Relaxed structures: P-6m2 NbN(10-12) on I4/mmm Ba3In2O6(001)

2 cells of NbN(10-12) on 2 of Ba3In2O6(001), with [1-210] along [1-10]; the film is strained by +1.2% and +0.6% in the plane and −0.3% along its normal. The learned potential PET-MAD placed the film on the substrate, for up to three pairs of terminations. DFT then relaxed up to 6 Å on each side of the interface, with the rest of the substrate held and the rest of the film rigid, and the same atoms of each slab alone.

The interface (18 Ba, 12 In, 20 N, 20 Nb and 36 O atoms), relaxed in r2SCAN+rVV10:
106
Lattice="4.1927 4.1927 0 -4.1927 4.1927 0 0 0 57.6" pbc="T T F"
O -2.101 2.101 7.022
O 2.092 2.101 7.022
Ba 0.002 4.19 7.343
Ba 0.002 8.383 7.343
In -2.096 2.098 9.081
In 2.096 2.098 9.081
O -0.001 2.096 9.479
O -2.097 4.193 9.481
O 2.096 4.193 9.481
O -0.001 6.288 9.479
Ba -0.001 4.191 11.29
Ba 4.192 4.191 11.29
O 0 2.096 13.103
O -2.096 4.193 13.103
O 2.096 4.193 13.103
O 0 6.289 13.103
In -2.096 2.096 13.497
In 2.096 2.096 13.497
Ba 0 0 15.242
Ba 0 4.193 15.242
O -2.096 2.096 15.579
O 2.096 2.096 15.579
O 0 0 17.787
O 0 4.193 17.787
Ba -2.096 2.096 18.125
Ba 2.096 2.096 18.125
In 0 0 19.869
In 0 4.193 19.869
O 0 2.096 20.264
O -2.096 4.193 20.264
O 2.096 4.193 20.264
O 0 6.289 20.264
Ba -2.096 2.096 22.07
Ba 2.096 2.096 22.07
O 0 2.096 23.876
O -2.096 4.193 23.876
O 2.096 4.193 23.876
O 0 6.289 23.876
In 0 0 24.27
In 0 4.193 24.27
Ba -2.096 2.096 26.014
Ba 2.096 2.096 26.014
O 0 0 26.352
O 0 4.193 26.352
O -2.096 2.096 28.56
O 2.096 2.096 28.56
Ba 0 0 28.898
Ba 0 4.193 28.898
In -2.096 2.096 30.642
In 2.096 2.096 30.642
O 0 2.096 31.036
O -2.096 4.193 31.036
O 2.096 4.193 31.036
O 0 6.289 31.036
Ba 0.009 4.185 32.744
Ba -4.178 4.179 32.837
In -2.05 2.052 34.279
O 0.058 2.142 34.647
O 2.052 4.136 34.645
O -2.093 4.2 34.968
O -0.005 6.288 34.969
In 2.078 2.117 35.124
Ba 0.022 4.172 36.569
Ba -3.467 3.47 37.133
O -0.904 0.913 37.889
O 1.517 2.685 37.87
N -1.336 3.436 39.057
N 0.765 5.537 39.057
Nb 0.124 1.987 39.337
Nb 2.214 4.078 39.337
N -4.173 4.182 40.266
N -2.078 6.28 40.341
Nb -2.563 2.572 40.483
Nb -0.462 4.664 40.457
N -0.477 2.582 41.422
N 1.62 4.678 41.422
Nb -3.123 5.233 41.838
Nb -1.031 7.325 41.838
N -3.128 3.137 42.66
N -1.035 5.237 42.664
Nb -1.583 1.591 43.057
Nb 0.512 3.689 43.057
N 0.504 1.601 43.906
N 2.601 3.698 43.906
Nb -2.122 4.227 44.311
Nb -0.025 6.323 44.311
N -2.135 2.144 45.143
N -0.039 4.24 45.143
Nb -0.575 0.584 45.557
Nb 1.521 2.681 45.557
N -2.686 4.791 46.373
N -0.59 6.888 46.373
Nb -1.106 3.211 46.826
Nb 0.99 5.307 46.826
N -1.137 1.145 47.655
N 0.959 3.241 47.655
Nb -3.753 3.763 48.043
Nb -1.657 5.859 48.043
N -1.669 3.773 48.861
N 0.427 5.869 48.861
Nb -0.082 2.189 49.385
Nb 2.014 4.286 49.385
N -0.129 0.14 50.032
N 1.968 2.237 50.032
Nb -2.914 2.928 50.494
Nb -0.818 5.024 50.494

The strained slab of P-6m2 NbN(10-12) alone (20 N and 20 Nb atoms), relaxed in r2SCAN+rVV10:
40
Lattice="4.1927 4.1927 0 -4.1927 4.1927 0 0 0 25.6" pbc="T T F"
N -1.232 3.338 7.067
N 0.865 5.434 7.067
Nb 0.073 2.032 7.398
Nb 2.17 4.129 7.398
N -4.156 4.166 8.316
N -2.06 6.262 8.316
Nb -2.598 2.608 8.519
Nb -0.502 4.704 8.519
N -0.49 2.596 9.444
N 1.606 4.693 9.444
Nb -3.122 5.227 9.862
Nb -1.025 7.324 9.862
N -3.126 3.136 10.68
N -1.03 5.232 10.68
Nb -1.583 1.592 11.081
Nb 0.514 3.689 11.081
N 0.506 1.6 11.931
N 2.602 3.697 11.931
Nb -2.12 4.225 12.336
Nb -0.023 6.322 12.336
N -2.133 2.142 13.168
N -0.037 4.239 13.168
Nb -0.573 0.583 13.582
Nb 1.523 2.679 13.582
N -2.684 4.79 14.398
N -0.588 6.886 14.398
Nb -1.104 3.209 14.851
Nb 0.992 5.306 14.851
N -1.136 1.144 15.68
N 0.961 3.24 15.68
Nb -3.751 3.761 16.068
Nb -1.655 5.858 16.068
N -1.667 3.772 16.886
N 0.429 5.868 16.886
Nb -0.08 2.188 17.41
Nb 2.016 4.284 17.41
N -0.127 0.139 18.056
N 1.97 2.235 18.056
Nb -2.912 2.927 18.519
Nb -0.816 5.023 18.519

The interface (18 Ba, 12 In, 20 N, 20 Nb and 36 O atoms), relaxed in r2SCAN+rVV10:
106
Lattice="4.1927 4.1927 0 -4.1927 4.1927 0 0 0 57.6" pbc="T T F"
O -2.101 2.101 6.845
O 2.092 2.101 6.845
Ba 0.002 4.19 7.167
Ba 0.002 8.383 7.167
In -2.096 2.098 8.904
In 2.096 2.098 8.904
O -0.001 2.096 9.302
O -2.097 4.193 9.305
O 2.096 4.193 9.305
O -0.001 6.288 9.302
Ba -0.001 4.191 11.113
Ba 4.192 4.191 11.113
O 0 2.096 12.927
O -2.096 4.193 12.927
O 2.096 4.193 12.927
O 0 6.289 12.927
In -2.096 2.096 13.321
In 2.096 2.096 13.321
Ba 0 0 15.065
Ba 0 4.193 15.065
O -2.096 2.096 15.403
O 2.096 2.096 15.403
O 0 0 17.611
O 0 4.193 17.611
Ba -2.096 2.096 17.949
Ba 2.096 2.096 17.949
In 0 0 19.693
In 0 4.193 19.693
O 0 2.096 20.087
O -2.096 4.193 20.087
O 2.096 4.193 20.087
O 0 6.289 20.087
Ba -2.096 2.096 21.893
Ba 2.096 2.096 21.893
O 0 2.096 23.699
O -2.096 4.193 23.699
O 2.096 4.193 23.699
O 0 6.289 23.699
In 0 0 24.093
In 0 4.193 24.093
Ba -2.096 2.096 25.838
Ba 2.096 2.096 25.838
O 0 0 26.175
O 0 4.193 26.175
O -2.096 2.096 28.384
O 2.096 2.096 28.384
Ba 0 0 28.721
Ba 0 4.193 28.721
In -2.096 2.096 30.466
In 2.096 2.096 30.466
O 0 2.096 30.86
O -2.096 4.193 30.86
O 2.096 4.193 30.86
O 0 6.289 30.86
Ba -4.182 4.183 32.548
Ba 0.017 4.176 32.611
O -2.111 4.148 34.369
O 0.045 6.306 34.368
In -2 6.193 34.711
In -2.111 2.111 34.81
O 0.026 2.115 34.754
O 2.075 4.168 34.756
Ba -0.026 0.025 36.306
Ba 0.292 3.895 36.723
O -1.719 5.917 36.917
O -2.356 2.366 37.012
Nb -1.38 5.581 38.821
Nb -2.883 2.889 38.87
N -1.116 3.269 39.76
N 0.927 5.315 39.76
Nb 0.384 1.675 40.132
Nb 2.523 3.814 40.131
N -3.773 3.779 40.96
N -1.708 5.906 40.963
Nb -0.146 4.343 41.35
Nb -2.226 2.231 41.412
N -0.132 2.244 42.199
N 1.954 4.331 42.199
Nb -2.778 4.878 42.612
Nb -0.681 6.976 42.612
N -0.697 4.896 43.436
N -2.796 2.801 43.452
Nb -1.22 1.225 43.876
Nb 0.875 3.323 43.87
N 0.859 1.243 44.697
N 2.956 3.339 44.697
Nb -1.768 3.87 45.113
Nb 0.328 5.966 45.113
N -1.79 1.796 45.914
N 0.306 3.892 45.914
Nb -0.206 0.211 46.373
Nb 1.89 2.307 46.373
N -2.33 4.432 47.226
N -0.233 6.528 47.226
Nb -0.774 2.876 47.579
Nb 1.322 4.972 47.579
N -0.789 0.793 48.341
N 1.307 2.89 48.341
Nb -3.362 3.373 48.975
Nb -1.266 5.469 48.975
N -1.304 3.409 49.574
N 0.792 5.505 49.574
Nb 0.191 1.913 50.057
Nb 2.288 4.01 50.057
N -0.14 0.147 50.784
N 1.956 2.244 50.784

The strained slab of P-6m2 NbN(10-12) alone (20 N and 20 Nb atoms), relaxed in r2SCAN+rVV10:
40
Lattice="4.1927 4.1927 0 -4.1927 4.1927 0 0 0 25.6" pbc="T T F"
Nb -3.217 3.226 6.903
Nb -1.121 5.322 6.903
N -1.14 3.244 7.719
N 0.957 5.34 7.719
Nb 0.413 1.692 7.992
Nb 2.509 3.788 7.992
N -3.771 3.779 8.854
N -1.674 5.875 8.854
Nb -2.212 2.219 9.299
Nb -0.115 4.316 9.299
N -0.118 2.222 10.115
N 1.978 4.319 10.115
Nb -2.77 4.874 10.525
Nb -0.673 6.97 10.525
N -2.781 2.789 11.363
N -0.685 4.885 11.363
Nb -1.207 1.215 11.785
Nb 0.889 3.311 11.785
N 0.872 1.232 12.61
N 2.968 3.328 12.61
Nb -1.755 3.859 13.026
Nb 0.341 5.955 13.026
N -1.778 1.785 13.828
N 0.319 3.881 13.828
Nb -0.193 0.201 14.287
Nb 1.903 2.297 14.287
N -2.317 4.421 15.14
N -0.221 6.517 15.14
Nb -0.761 2.865 15.493
Nb 1.335 4.962 15.493
N -0.776 0.783 16.254
N 1.32 2.879 16.254
Nb -3.349 3.362 16.889
Nb -1.253 5.458 16.889
N -1.291 3.398 17.488
N 0.805 5.495 17.488
Nb 0.204 1.903 17.971
Nb 2.301 3.999 17.971
N -0.127 0.137 18.697
N 1.969 2.233 18.697
